Relaxed structures: Pnma BaBr2(001) on Fm-3m GeTe(100)

3 cells of BaBr2(001) on 7 of GeTe(100), with [1-10] along [01-3]; the film is strained by +3.5% and −2.2% in the plane and −0.4% along its normal. The learned potential PET-MAD placed the film on the substrate, for up to three pairs of terminations. DFT then relaxed up to 6 Å on each side of the interface, with the rest of the substrate held and the rest of the film rigid, and the same atoms of each slab alone.

The interface (24 Ba, 48 Br, 56 Ge and 56 Te atoms), relaxed in r2SCAN+rVV10:
184
Lattice="4.2036 8.4071 0 -12.6107 4.2036 0 0 0 56" pbc="T T F"
Te -8.406 4.084 7.149
Te -4.203 4.084 7.149
Te 0.001 4.084 7.149
Te -8.406 8.287 7.149
Te -4.203 8.287 7.149
Te 0.001 8.287 7.149
Te -8.406 12.491 7.149
Ge -6.304 2.268 7.321
Ge -2.101 2.268 7.321
Ge -10.508 6.472 7.321
Ge -6.304 6.472 7.321
Ge -2.101 6.472 7.321
Ge 2.103 6.472 7.321
Ge -6.304 10.676 7.321
Ge -0.004 0.092 9.984
Ge -8.411 4.295 9.984
Ge -4.208 4.295 9.984
Ge -0.004 4.295 9.984
Ge -8.411 8.499 9.984
Ge -4.208 8.499 9.984
Ge -0.004 8.499 9.984
Te -2.101 2.001 10.103
Te -10.508 6.205 10.103
Te -6.305 6.205 10.103
Te -2.101 6.205 10.103
Te 2.103 6.205 10.103
Te -6.305 10.408 10.103
Te -2.101 10.408 10.103
Te 0 0 13.126
Ge -6.305 2.102 13.126
Ge -2.102 2.102 13.126
Te -8.407 4.204 13.126
Te -4.204 4.204 13.126
Te 0 4.204 13.126
Ge -10.509 6.305 13.126
Ge -6.305 6.305 13.126
Ge -2.102 6.305 13.126
Ge 2.102 6.305 13.126
Te -8.407 8.407 13.126
Te -4.204 8.407 13.126
Te 0 8.407 13.126
Ge -6.305 10.509 13.126
Ge 0 0 16.098
Te -6.305 2.102 16.098
Te -2.102 2.102 16.098
Ge -8.407 4.204 16.098
Ge -4.204 4.204 16.098
Ge 0 4.204 16.098
Te -10.509 6.305 16.098
Te -6.305 6.305 16.098
Te -2.102 6.305 16.098
Te 2.102 6.305 16.098
Ge -8.407 8.407 16.098
Ge -4.204 8.407 16.098
Ge 0 8.407 16.098
Te -6.305 10.509 16.098
Te 0 0 19.07
Ge -6.305 2.102 19.07
Ge -2.102 2.102 19.07
Te -8.407 4.204 19.07
Te -4.204 4.204 19.07
Te 0 4.204 19.07
Ge -10.509 6.305 19.07
Ge -6.305 6.305 19.07
Ge -2.102 6.305 19.07
Ge 2.102 6.305 19.07
Te -8.407 8.407 19.07
Te -4.204 8.407 19.07
Te 0 8.407 19.07
Ge -6.305 10.509 19.07
Ge 0 0 22.043
Te -6.305 2.102 22.043
Te -2.102 2.102 22.043
Ge -8.407 4.204 22.043
Ge -4.204 4.204 22.043
Ge 0 4.204 22.043
Te -10.509 6.305 22.043
Te -6.305 6.305 22.043
Te -2.102 6.305 22.043
Te 2.102 6.305 22.043
Ge -8.407 8.407 22.043
Ge -4.204 8.407 22.043
Ge 0 8.407 22.043
Te -6.305 10.509 22.043
Te 0.005 0.054 25.015
Te -4.21 8.471 25.038
Ge -2.078 1.986 25.101
Te -8.405 4.253 25.096
Te -4.203 4.258 25.092
Te 0.002 4.276 25.13
Ge -6.301 6.199 25.118
Te -8.415 8.468 25.098
Te -0.001 8.464 25.088
Ge -10.518 6.221 25.193
Ge -2.115 6.245 25.211
Ge 2.095 6.242 25.211
Ge -6.3 10.42 25.157
Ge -2.126 10.433 25.221
Ge -4.154 4.017 27.832
Ge -8.448 8.207 27.826
Ge -8.365 12.482 27.822
Te -2.071 2.161 27.948
Ge -8.388 4.061 27.918
Ge 0.034 4.079 27.918
Ge -0.053 8.25 27.864
Ge -4.219 8.302 27.866
Te -10.506 6.352 27.984
Te -6.335 6.377 27.99
Te -2.131 6.394 27.987
Te -6.298 10.595 27.986
Te -6.305 2.16 28.077
Te 2.103 6.413 28.12
Br -12.087 4.424 30.826
Br -4.892 8.557 30.845
Br -2.209 4.35 30.985
Ba -8.052 9.647 31.235
Br -8.139 3.825 31.31
Ba -2.513 1.204 31.431
Br 1.723 3.797 31.421
Ba -5.264 5.417 31.357
Br -1.066 7.966 31.418
Br -7.484 7.056 33.019
Br -4.748 2.816 33.074
Br 2.367 6.981 33.055
Ba -0.415 5.445 33.429
Ba -10.251 5.469 33.388
Ba -3.264 9.648 33.41
Br -6.506 10.573 34.007
Br -0.918 2.131 34.116
Br -3.739 6.36 34.1
Br -7.194 4.25 35.562
Br -9.996 8.454 35.562
Br -0.188 8.454 35.562
Ba -3.876 3.319 36.107
Ba -6.678 7.522 36.107
Ba 3.13 7.522 36.107
Br -10.889 4.967 36.571
Br -1.081 4.967 36.571
Br -3.883 9.17 36.571
Br -1.719 1.667 37.945
Br -4.521 5.871 37.945
Br -7.324 10.075 37.945
Ba -8.732 3.318 38.404
Ba 1.076 3.318 38.404
Ba -1.726 7.522 38.404
Br -5.415 2.386 38.951
Br -8.217 6.59 38.951
Br 1.591 6.59 38.951
Br -11.714 4.487 40.503
Br -1.906 4.487 40.503
Br -4.708 8.69 40.503
Ba -2.425 1.214 41.052
Ba -5.227 5.418 41.052
Ba -8.029 9.621 41.052
Br -8.018 3.766 41.511
Br 1.79 3.766 41.511
Br -1.013 7.97 41.511
Br -4.582 2.863 42.884
Br -7.384 7.067 42.884
Br 2.424 7.067 42.884
Ba -10.175 5.414 43.347
Ba -0.366 5.414 43.347
Ba -3.169 9.617 43.347
Br -0.884 2.143 43.893
Br -3.686 6.346 43.893
Br -6.488 10.55 43.893
Br -7.198 4.259 45.408
Br -10.001 8.463 45.408
Br -0.192 8.463 45.408
Ba -3.956 3.325 46.139
Ba -6.759 7.529 46.139
Ba 3.05 7.529 46.139
Br -10.986 4.927 46.395
Br -1.178 4.927 46.395
Br -3.981 9.13 46.395
Br -1.739 1.701 48.066
Ba -8.745 3.354 48.059
Ba 1.064 3.354 48.059
Br -4.542 5.904 48.066
Ba -1.739 7.557 48.059
Br -7.344 10.108 48.066
Br -5.79 2.245 48.849
Br -8.593 6.449 48.849
Br 1.216 6.449 48.849

The strained slab of Pnma BaBr2(001) alone (24 Ba and 48 Br atoms), relaxed in r2SCAN+rVV10:
72
Lattice="4.2036 8.4071 0 -12.6107 4.2036 0 0 0 32" pbc="T T F"
Br -12.119 4.366 6.873
Br -2.301 4.364 6.888
Br -5.105 8.567 6.882
Ba -2.46 1.264 7.675
Br -8.069 3.822 7.66
Br 1.748 3.818 7.662
Ba -5.26 5.467 7.678
Br -1.061 8.021 7.663
Ba -8.06 9.678 7.669
Br -4.704 2.832 9.337
Br -7.499 7.044 9.336
Br 2.306 7.038 9.337
Ba -0.48 5.444 9.587
Ba -10.285 5.45 9.59
Ba -3.291 9.649 9.582
Br -0.908 2.173 10.321
Br -3.711 6.375 10.321
Br -6.512 10.583 10.317
Br -7.197 4.252 11.841
Br -9.999 8.456 11.841
Br -0.191 8.456 11.841
Ba -3.879 3.321 12.386
Ba -6.681 7.524 12.386
Ba 3.127 7.524 12.386
Br -10.893 4.969 12.85
Br -1.084 4.969 12.85
Br -3.887 9.172 12.85
Br -1.722 1.669 14.223
Br -4.525 5.873 14.223
Br -7.327 10.076 14.223
Ba -8.735 3.32 14.683
Ba 1.073 3.32 14.683
Ba -1.729 7.524 14.683
Br -5.418 2.388 15.23
Br -8.22 6.592 15.23
Br 1.588 6.592 15.23
Br -11.718 4.489 16.782
Br -1.909 4.489 16.782
Br -4.712 8.692 16.782
Ba -2.428 1.216 17.331
Ba -5.23 5.419 17.331
Ba -8.033 9.623 17.331
Br -8.022 3.768 17.79
Br 1.786 3.768 17.79
Br -1.016 7.972 17.79
Br -4.585 2.865 19.163
Br -7.387 7.069 19.163
Br 2.421 7.069 19.163
Ba -10.178 5.415 19.626
Ba -0.37 5.415 19.626
Ba -3.172 9.619 19.626
Br -0.887 2.145 20.172
Br -3.689 6.348 20.172
Br -6.492 10.552 20.172
Br -7.202 4.261 21.687
Br -10.004 8.465 21.687
Br -0.196 8.465 21.687
Ba -3.96 3.327 22.418
Ba -6.762 7.531 22.418
Ba 3.046 7.531 22.418
Br -10.99 4.928 22.674
Br -1.181 4.928 22.674
Br -3.984 9.132 22.674
Br -1.743 1.703 24.345
Ba -8.748 3.356 24.338
Ba 1.06 3.356 24.338
Br -4.545 5.906 24.345
Ba -1.742 7.559 24.338
Br -7.348 10.11 24.345
Br -5.794 2.247 25.127
Br -8.596 6.451 25.127
Br 1.212 6.451 25.127
